Tetragonal ScBS3 from first principles

The formula and the starting structure were drawn at random, so another structure may well be more stable.

The geometry is from PBEsol (Quantum ESPRESSO, 40 Ry cutoff) under symmetry constraints. Values from the machine-learned potential MACE-MPA-0 follow a separate relaxation.

Computing times, on virtual CPUs of a shared server
Method | k-points | One run
PBEsol (Quantum ESPRESSO) | 11×11×11 | 69 s on 4 CPUs
MACE-MPA-0 | n/a | under 1 s on 1 CPU
One run is the wall time to compute the 5-atom cell from scratch, at fixed geometry with those k-points, plus any analysis of its bands, orbitals and charges, which differs between methods.

The density of states is a broadened average over interpolated bands, and can be 20% or more from the value at the Fermi level itself. The orbitals' densities at the program's own Fermi level add up to more than the PBEsol density of states. Two such values in three are over 10% too low, and some by half. The formation energy's elemental references include the S8 molecule.

The crystal is tetragonal (I-4m2). Its primitive cell in extended XYZ format, in Å:
5
Lattice="0 -3.4008 0 -3.4008 0 0 1.7004 -1.7004 -7.3244" pbc="T T T"
B -1.7 -1.7 0
S 0 -1.7 -1.077
S 0 -1.7 -6.247
S -1.7 -3.401 -3.662
Sc 0 -1.7 -3.662

Property | Method and value
Formation energy (eV/atom) | PBEsol gives −0.977, MACE-MPA-0 gives −0.941
Volume per atom (Å³) | PBEsol gives 16.94, MACE-MPA-0 gives 17.64
Bulk modulus (GPa) | MACE-MPA-0 gives 92
Density of states at E_F (states/eV per atom) | PBEsol gives 0.22

It has no band gap in PBEsol, and the states at the Fermi level are mainly S p.

At 0 K, MACE-MPA-0 finds it unstable, with imaginary vibration in a supercell of 80 atoms (down to 54i cm⁻¹).